Relaxed surfaces of Y3Al5O12 (Ia-3d)

Miller indices refer to the conventional cell with roughly a = 12.0 Å. A slab's termination, or an adsorbate's site, needn't be the most stable one. Unless it was free, the lattice is the bulk crystal's, which may come from another functional.

A (100) slab with Al3Y3O10 beyond the crystal's formula (Al98O238Y60), relaxed in PBEsol:
396
Lattice="11.9922 0 0 0 23.9844 0 0 0 30.2902" pbc="T T F"
Y 11.948 9.049 7.788
Y 5.984 14.971 7.818
O 3.396 20.676 7.805
O 3.46 2.738 7.934
O 9.791 9.393 7.94
O 8.135 15.314 7.95
O 9.309 21.158 7.899
O 2.099 8.675 7.979
O 3.814 14.644 7.991
Al 5.116 20.865 7.959
O 10.35 5.775 8.504
O 1.75 0.333 8.642
O 4.102 6.393 8.569
O 7.738 11.698 8.616
O 1.75 12.332 8.631
O 10.272 17.562 8.584
O 4.248 18.176 8.633
O 7.754 23.599 8.629
O 6.271 19.804 8.664
O 5.347 22.401 8.651
O 11.209 1.49 8.845
O 6.744 7.507 8.831
O 0.751 4.331 8.919
O 5.222 10.33 8.853
O 11.205 13.677 8.867
O 0.787 16.367 8.875
Al 8.938 16.506 9.014
Al 2.99 1.517 9.06
Y 3.06 4.443 9.132
Al 2.886 7.531 9.093
Y 8.894 7.531 9.121
Al 8.988 10.517 9.074
Al 3.003 13.5 9.103
Al 3.133 19.464 9.135
Al 8.915 22.358 9.067
Y 3.019 10.503 9.201
Y 9.006 13.521 9.217
Y 2.925 16.457 9.192
Y 9.252 19.488 9.159
Al 6.091 0.021 9.307
Y 9 1.327 9.275
Al 0.014 5.926 9.313
Al 5.738 6.106 9.294
Al 11.944 17.919 9.331
Y 2.891 22.545 9.253
Al 0.056 23.922 9.327
O 11.539 7.796 9.438
O 0.426 10.305 9.435
Al 6.031 11.852 9.372
Al 0.031 12.157 9.373
Al 5.929 18.09 9.355
O 6.687 1.734 9.47
O 5.448 4.369 9.517
O 6.445 13.72 9.466
O 5.583 16.227 9.471
O 7.731 17.758 9.496
O 0.686 22.199 9.512
O 11.401 19.645 9.58
O 4.242 0.385 9.702
O 1.789 18.499 9.679
Al 9.624 4.844 9.8
O 1.711 6.417 9.843
O 10.185 11.614 9.794
O 4.21 12.399 9.792
O 10.199 23.416 9.766
O 8.092 5.606 10.007
O 9.623 3.208 10.291
O 3.54 8.627 10.33
O 8.364 9.373 10.291
O 9.503 15.428 10.334
O 2.395 2.567 10.383
Y 0.078 2.832 10.399
Y 5.973 8.961 10.405
O 2.394 14.606 10.355
Y 11.972 15.039 10.428
O 3.673 20.621 10.385
O 8.334 21.279 10.406
Al 6.043 3.026 10.47
Al 0.034 20.95 10.557
Al 11.969 9.047 10.661
Al 6.004 14.981 10.689
Y 6.088 21.03 10.718
O 11.255 5.319 10.896
O 0.374 0.561 11.032
O 5.568 6.691 11.01
O 11.638 17.328 11.048
O 6.351 23.315 11.001
O 6.376 11.346 11.058
O 0.374 12.659 11.061
O 5.674 18.636 11.051
O 8.656 1.132 11.533
O 3.344 4.785 11.521
O 2.592 10.786 11.506
O 8.586 13.239 11.522
O 3.391 16.793 11.495
O 9.399 7.302 11.561
O 9.349 19.168 11.579
O 2.68 22.779 11.56
O 4.812 2.406 11.7
O 7.231 3.545 11.738
O 1.177 8.425 11.784
O 10.768 9.65 11.789
O 4.789 14.395 11.804
O 7.197 15.642 11.801
O 1.243 20.383 11.784
O 10.812 21.541 11.777
Y 4.504 0.051 12.15
Al 8.993 2.947 12.136
Al 2.996 2.995 12.101
Y 1.492 5.953 12.142
Y 7.472 6.044 12.125
Al 2.981 8.983 12.119
Al 8.968 9.041 12.121
Al 2.985 14.978 12.137
Al 8.995 15.032 12.136
Al 4.457 5.987 12.172
Al 1.51 11.997 12.216
Y 4.488 11.956 12.173
Al 7.504 12.016 12.216
Y 10.482 12.045 12.176
Y 1.51 17.992 12.174
Al 4.5 17.979 12.215
Al 10.497 17.986 12.208
Al 3.024 20.972 12.168
Al 9.025 20.963 12.16
Al 7.512 23.942 12.191
Y 10.51 23.931 12.176
Al 1.527 23.961 12.215
Al 10.418 6.07 12.279
Y 7.52 18.018 12.256
O 1.182 3.647 12.432
O 7.207 8.413 12.436
O 4.746 9.599 12.443
O 10.771 2.356 12.452
O 10.756 14.409 12.456
O 1.237 15.613 12.476
O 4.813 21.588 12.532
O 7.214 20.358 12.574
O 2.651 1.214 12.786
O 9.311 4.791 12.763
O 3.289 7.183 12.763
O 8.65 10.81 12.785
O 2.665 13.192 12.797
O 9.345 16.79 12.817
O 3.368 19.188 12.803
O 8.644 22.734 12.791
O 5.63 5.367 13.336
O 6.364 0.604 13.359
O 11.661 6.625 13.359
O 0.353 11.356 13.387
O 6.345 12.645 13.389
O 5.637 17.36 13.413
O 11.652 18.622 13.386
O 0.379 23.328 13.397
Y 6.002 2.999 13.557
Al 11.976 3 13.57
Al 5.984 9.004 13.558
Al 0.001 15.001 13.579
Y 11.982 9.015 13.673
Y 5.992 14.996 13.7
Y 0.02 20.978 13.655
Al 5.993 20.981 13.704
O 8.384 2.608 13.912
O 3.608 3.37 13.895
O 9.612 8.647 13.939
O 2.38 9.365 13.924
O 8.374 14.634 13.938
O 3.618 15.358 13.929
O 2.403 21.345 13.949
O 9.623 20.609 13.959
O 10.202 0.339 14.524
O 1.779 5.635 14.521
O 7.786 6.377 14.506
O 4.211 11.627 14.532
O 10.201 12.358 14.532
O 1.794 17.631 14.548
O 4.208 23.627 14.523
O 7.782 18.346 14.566
O 0.604 1.797 14.738
O 11.364 4.212 14.735
O 5.374 7.789 14.718
O 6.607 10.203 14.73
O 0.609 13.777 14.735
O 11.391 16.199 14.763
O 5.373 19.768 14.831
O 6.614 22.195 14.825
Al 0 0 15.145
Al 5.996 0 15.145
Y 2.994 1.52 15.124
Al 8.994 1.486 15.136
Al 2.993 4.495 15.113
Y 8.979 4.486 15.113
Al 6.001 6.002 15.094
Al 11.991 5.987 15.144
Y 2.981 7.506 15.12
Al 8.991 7.504 15.142
Al 3.001 10.487 15.144
Y 8.994 10.487 15.148
Al 0 11.992 15.145
Al 5.996 11.992 15.145
Y 2.998 13.497 15.142
Al 8.991 13.497 15.146
Al 3.001 16.481 15.148
Al 0.001 17.997 15.147
Y 9.011 16.479 15.171
Al 5.991 17.983 15.196
Y 3.013 19.498 15.177
Al 8.999 19.489 15.177
Al 2.999 22.499 15.154
Y 8.998 22.465 15.166
O 5.378 1.79 15.465
O 6.62 4.217 15.459
O 0.602 7.786 15.528
O 11.383 10.207 15.555
O 5.385 13.781 15.56
O 6.618 16.196 15.573
O 0.629 19.773 15.555
O 11.388 22.187 15.552
O 4.21 5.639 15.725
O 10.198 6.353 15.743
O 7.784 0.357 15.767
O 1.791 11.626 15.758
O 7.781 12.358 15.758
O 4.207 17.607 15.784
O 10.213 18.349 15.77
O 1.79 23.645 15.766
O 9.59 2.639 16.341
O 2.369 3.376 16.332
O 8.374 8.626 16.361
O 3.618 9.35 16.352
O 9.612 14.619 16.367
O 2.38 15.338 16.351
O 8.384 20.615 16.395
O 3.608 21.376 16.378
Al 5.999 3.003 16.586
Y 11.972 3.006 16.635
Y 6 8.988 16.59
Y 0.011 14.969 16.617
Al -0.001 8.984 16.711
Al 6.009 14.98 16.732
Al 0.016 20.984 16.72
Y 5.99 20.985 16.734
O 11.613 0.657 16.893
O 0.341 5.362 16.904
O 6.355 6.624 16.877
O 5.647 11.339 16.902
O 11.639 12.629 16.903
O 0.332 17.359 16.931
O 5.628 23.38 16.931
O 6.362 18.617 16.955
O 3.348 1.251 17.499
O 8.624 4.797 17.487
O 2.647 7.195 17.473
O 9.327 10.792 17.493
O 3.342 13.174 17.505
O 8.703 16.801 17.527
O 2.682 19.193 17.527
O 9.341 22.77 17.505
O 4.778 3.626 17.717
O 7.179 2.396 17.759
O 10.755 8.372 17.814
O 1.237 9.575 17.834
O 7.246 14.385 17.847
O 1.221 21.628 17.839
O 4.785 15.572 17.854
O 10.81 20.337 17.858
Y 4.472 5.966 18.035
Al 1.574 17.915 18.011
Al 4.48 0.042 18.1
Al 10.465 0.024 18.075
Y 1.483 0.054 18.114
Al 2.967 3.022 18.13
Al 8.969 3.012 18.123
Al 1.495 5.998 18.082
Al 7.492 6.006 18.076
Y 10.482 5.993 18.116
Y 1.511 11.94 18.114
Al 4.488 11.969 18.074
Y 7.505 12.028 18.117
Al 10.482 11.988 18.074
Al 7.535 17.998 18.118
Y 10.5 18.032 18.148
Y 7.489 23.934 18.14
Al 2.997 8.952 18.154
Al 9.008 9.007 18.153
Al 3.024 14.943 18.169
Al 9.011 15.001 18.171
Y 4.52 17.94 18.165
Al 2.999 21.037 18.154
Al 8.996 20.989 18.19
O 1.18 2.443 18.513
O 10.749 3.601 18.507
O 4.795 8.343 18.49
O 7.204 9.589 18.486
O 1.225 14.334 18.501
O 10.815 15.56 18.506
O 4.762 20.44 18.552
O 7.18 21.578 18.59
O 9.312 1.206 18.73
O 2.643 4.816 18.711
O 2.594 16.683 18.729
O 8.602 7.192 18.795
O 3.407 10.745 18.769
O 9.4 13.198 18.784
O 8.648 19.199 18.769
O 3.337 22.852 18.757
O 6.319 5.349 19.239
O 0.354 6.656 19.242
O 11.618 11.325 19.229
O 5.616 12.638 19.232
O 5.641 0.669 19.289
O 6.424 17.293 19.28
O 11.618 23.423 19.258
O 0.737 18.665 19.394
Y 5.904 2.954 19.572
Al 5.988 9.004 19.601
Al 0.023 14.938 19.629
Al 11.958 3.034 19.733
Al 5.949 20.959 19.82
O 3.659 2.705 19.885
O 8.319 3.363 19.905
Y 0.021 8.946 19.862
O 9.598 9.378 19.935
Y 6.019 15.023 19.885
Y 11.914 21.152 19.891
O 9.598 21.417 19.908
O 2.489 8.556 19.956
O 3.629 14.611 19.999
O 8.452 15.357 19.96
O 2.369 20.776 19.999
O 3.9 18.378 20.283
O 10.281 17.567 20.447
O 1.793 0.569 20.524
O 7.782 11.586 20.498
O 1.807 12.371 20.496
Al 2.368 19.141 20.49
O 10.203 5.486 20.612
O 7.75 23.599 20.588
O 0.591 4.34 20.71
O 11.306 1.786 20.779
O 4.261 6.226 20.794
O 6.41 7.757 20.819
O 5.547 10.264 20.824
O 6.544 19.615 20.773
O 5.305 22.25 20.82
Al 6.063 5.895 20.935
Al 11.961 11.827 20.917
Al 5.962 12.132 20.918
O 11.566 13.679 20.855
O 0.453 16.188 20.852
Al 11.936 0.062 20.964
Y 9.101 1.44 21.037
Al 0.048 6.065 20.959
Al 6.254 17.879 20.996
Al 11.978 18.058 20.977
Y 2.992 22.658 21.016
Al 5.901 23.964 20.983
Y 2.74 4.497 21.131
Y 9.068 7.527 21.098
Y 2.987 10.463 21.073
Y 8.973 13.481 21.089
Al 3.077 1.626 21.224
Al 8.859 4.521 21.155
Al 8.989 10.484 21.188
Al 3.004 13.468 21.216
Y 3.098 16.454 21.169
Al 9.106 16.454 21.197
Y 8.933 19.542 21.159
Al 9.002 22.468 21.231
Al 3.054 7.478 21.276
O 11.205 7.618 21.415
O 0.787 10.307 21.423
O 6.77 13.655 21.437
O 11.241 19.654 21.371
O 0.783 22.495 21.446
O 5.248 16.477 21.46
O 6.645 1.584 21.64
O 5.721 4.181 21.626
O 10.242 23.651 21.648
O 4.238 0.385 21.661
O 7.745 5.808 21.658
O 1.72 6.422 21.706
O 10.242 11.653 21.659
O 4.254 12.287 21.674
O 7.89 17.592 21.722
O 1.642 18.21 21.786
Al 6.876 3.12 22.331
O 3.857 8.671 22.341
O 8.178 9.341 22.299
O 9.893 15.309 22.311
O 2.683 2.826 22.392
O 2.201 14.591 22.351
O 8.532 21.246 22.356
O 8.596 3.308 22.486
Y 6.008 9.014 22.472
Y 0.044 14.936 22.503
